Relaxed structures: Mg2Al2S3Te2

In Mg2Al2S3Te2, every Al atom was replaced by Sc or In. Each began in the structure of Mg2Al2S3Te2, and the atoms and the lattice relaxed within its symmetry.

Mg2Al2S3Te2 (P-3m1), relaxed in rev-vdW-DF2 (VASP):
{"group": "P-3m1", "cell": {"a": 3.949, "c": 16.027}, "sites": [["Al", "2d", "1/3", "2/3", 0.6934], ["Mg", "2d", "1/3", "2/3", 0.0918], ["S", "1a", 0, 0, 0], ["S", "2d", "1/3", "2/3", 0.8297], ["Te", "2d", "1/3", "2/3", 0.3897]]}

Mg2Al2S3Te2 (P-3m1), relaxed in r2SCAN+D3(BJ) (VASP):
{"group": "P-3m1", "cell": {"a": 3.926, "c": 16.026}, "sites": [["Al", "2d", "1/3", "2/3", 0.6951], ["Mg", "2d", "1/3", "2/3", 0.0912], ["S", "1a", 0, 0, 0], ["S", "2d", "1/3", "2/3", 0.8301], ["Te", "2d", "1/3", "2/3", 0.3865]]}

Mg2Al2S3Te2 (P-3m1), relaxed in BEEF-vdW (VASP):
{"group": "P-3m1", "cell": {"a": 3.986, "c": 16.572}, "sites": [["Al", "2d", "1/3", "2/3", 0.7018], ["Mg", "2d", "1/3", "2/3", 0.0897], ["S", "1a", 0, 0, 0], ["S", "2d", "1/3", "2/3", 0.8336], ["Te", "2d", "1/3", "2/3", 0.3781]]}

Mg2Al2S3Te2 (P-3m1), relaxed in LDA (SIESTA):
{"group": "P-3m1", "cell": {"a": 3.914, "c": 15.808}, "sites": [["Al", "2d", "1/3", "2/3", 0.692], ["Mg", "2d", "1/3", "2/3", 0.0923], ["S", "1a", 0, 0, 0], ["S", "2d", "1/3", "2/3", 0.8298], ["Te", "2d", "1/3", "2/3", 0.3915]]}

Mg2Sc2S3Te2 (P-3m1), unstable to distortion according to a learned potential, relaxed in rev-vdW-DF2 (VASP):
{"group": "P-3m1", "cell": {"a": 4.002, "c": 16.749}, "sites": [["Mg", "2d", "1/3", "2/3", 0.0867], ["S", "1a", 0, 0, 0], ["S", "2d", "1/3", "2/3", 0.8373], ["Sc", "2d", "1/3", "2/3", 0.6964], ["Te", "2d", "1/3", "2/3", 0.3961]]}

Mg2Sc2S3Te2 (P-3m1), unstable to distortion according to a learned potential, relaxed in r2SCAN+D3(BJ) (VASP):
{"group": "P-3m1", "cell": {"a": 3.998, "c": 16.736}, "sites": [["Mg", "2d", "1/3", "2/3", 0.086], ["S", "1a", 0, 0, 0], ["S", "2d", "1/3", "2/3", 0.8384], ["Sc", "2d", "1/3", "2/3", 0.6977], ["Te", "2d", "1/3", "2/3", 0.3941]]}

Mg2Sc2S3Te2 (P-3m1), unstable to distortion according to a learned potential, relaxed in BEEF-vdW (VASP):
{"group": "P-3m1", "cell": {"a": 4.057, "c": 17.265}, "sites": [["Mg", "2d", "1/3", "2/3", 0.0847], ["S", "1a", 0, 0, 0], ["S", "2d", "1/3", "2/3", 0.841], ["Sc", "2d", "1/3", "2/3", 0.7039], ["Te", "2d", "1/3", "2/3", 0.3851]]}

Mg2Sc2S3Te2 (P-3m1), unstable to distortion according to a learned potential, relaxed in LDA (SIESTA):
{"group": "P-3m1", "cell": {"a": 3.957, "c": 16.415}, "sites": [["Mg", "2d", "1/3", "2/3", 0.0873], ["S", "1a", 0, 0, 0], ["S", "2d", "1/3", "2/3", 0.8361], ["Sc", "2d", "1/3", "2/3", 0.694], ["Te", "2d", "1/3", "2/3", 0.3989]]}

Mg2In2S3Te2 (P-3m1), relaxed in rev-vdW-DF2 (VASP):
{"group": "P-3m1", "cell": {"a": 4.067, "c": 16.503}, "sites": [["In", "2d", "1/3", "2/3", 0.6941], ["Mg", "2d", "1/3", "2/3", 0.0887], ["S", "1a", 0, 0, 0], ["S", "2d", "1/3", "2/3", 0.8397], ["Te", "2d", "1/3", "2/3", 0.3986]]}

Mg2In2S3Te2 (P-3m1), relaxed in BEEF-vdW (VASP):
{"group": "P-3m1", "cell": {"a": 4.117, "c": 17.207}, "sites": [["In", "2d", "1/3", "2/3", 0.7043], ["Mg", "2d", "1/3", "2/3", 0.0859], ["S", "1a", 0, 0, 0], ["S", "2d", "1/3", "2/3", 0.8448], ["Te", "2d", "1/3", "2/3", 0.3844]]}

Mg2In2S3Te2 (P-3m1), relaxed in LDA (SIESTA):
{"group": "P-3m1", "cell": {"a": 4.033, "c": 16.159}, "sites": [["In", "2d", "1/3", "2/3", 0.6919], ["Mg", "2d", "1/3", "2/3", 0.0895], ["S", "1a", 0, 0, 0], ["S", "2d", "1/3", "2/3", 0.8394], ["Te", "2d", "1/3", "2/3", 0.4013]]}

Mg2Sc2S3Te2 (P-3m1), held on the lattice of Mg2Al2S3Te2, relaxed in HSE06+D3 (VASP):
{"group": "P-3m1", "cell": {"a": 3.928, "c": 16.123}, "sites": [["Mg", "2d", "1/3", "2/3", 0.087], ["S", "1a", 0, 0, 0], ["S", "2d", "1/3", "2/3", 0.8364], ["Sc", "2d", "1/3", "2/3", 0.6922], ["Te", "2d", "1/3", "2/3", 0.4037]]}

Mg2Sc2S3Te2 (P-3m1), held on the lattice of Mg2Al2S3Te2, relaxed in rev-vdW-DF2 (VASP):
{"group": "P-3m1", "cell": {"a": 3.949, "c": 16.027}, "sites": [["Mg", "2d", "1/3", "2/3", 0.0877], ["S", "1a", 0, 0, 0], ["S", "2d", "1/3", "2/3", 0.8359], ["Sc", "2d", "1/3", "2/3", 0.6905], ["Te", "2d", "1/3", "2/3", 0.4057]]}

Mg2Sc2S3Te2 (P-3m1), held on the lattice of Mg2Al2S3Te2, relaxed in r2SCAN+D3(BJ) (VASP):
{"group": "P-3m1", "cell": {"a": 3.926, "c": 16.025}, "sites": [["Mg", "2d", "1/3", "2/3", 0.0871], ["S", "1a", 0, 0, 0], ["S", "2d", "1/3", "2/3", 0.8366], ["Sc", "2d", "1/3", "2/3", 0.6915], ["Te", "2d", "1/3", "2/3", 0.4045]]}

Mg2Sc2S3Te2 (P-3m1), held on the lattice of Mg2Al2S3Te2, relaxed in BEEF-vdW (VASP):
{"group": "P-3m1", "cell": {"a": 3.986, "c": 16.585}, "sites": [["Mg", "2d", "1/3", "2/3", 0.0872], ["S", "1a", 0, 0, 0], ["S", "2d", "1/3", "2/3", 0.8362], ["Sc", "2d", "1/3", "2/3", 0.6944], ["Te", "2d", "1/3", "2/3", 0.3996]]}

Mg2Sc2S3Te2 (P-3m1), held on the lattice of Mg2Al2S3Te2, relaxed in LDA (SIESTA):
{"group": "P-3m1", "cell": {"a": 3.914, "c": 15.809}, "sites": [["Mg", "2d", "1/3", "2/3", 0.0879], ["S", "1a", 0, 0, 0], ["S", "2d", "1/3", "2/3", 0.8357], ["Sc", "2d", "1/3", "2/3", 0.6898], ["Te", "2d", "1/3", "2/3", 0.4061]]}
